Relaxed crystal structures

CaHfO3 (I4/mcm), relaxed in HSE06:
{"group": "I4/mcm", "cell": {"a": 5.633, "c": 8.181}, "sites": [["Ca", "4b", 0, 0.5, 0.25], ["Hf", "4c", 0, 0, 0], ["O", "4a", 0, 0, 0.25], ["O", "8h", 0.1768, 0.6768, 0]]}

MgZrO3 (I4/mcm), relaxed in HSE06:
{"group": "I4/mcm", "cell": {"a": 5.577, "c": 7.953}, "sites": [["Mg", "4b", 0, 0.5, 0.25], ["Zr", "4c", 0, 0, 0], ["O", "4a", 0, 0, 0.25], ["O", "8h", 0.16, 0.66, 0]]}

MgHfO3 (I4/mcm), relaxed in HSE06:
{"group": "I4/mcm", "cell": {"a": 5.549, "c": 7.939}, "sites": [["Mg", "4b", 0, 0.5, 0.25], ["Hf", "4c", 0, 0, 0], ["O", "4a", 0, 0, 0.25], ["O", "8h", 0.1609, 0.6609, 0]]}
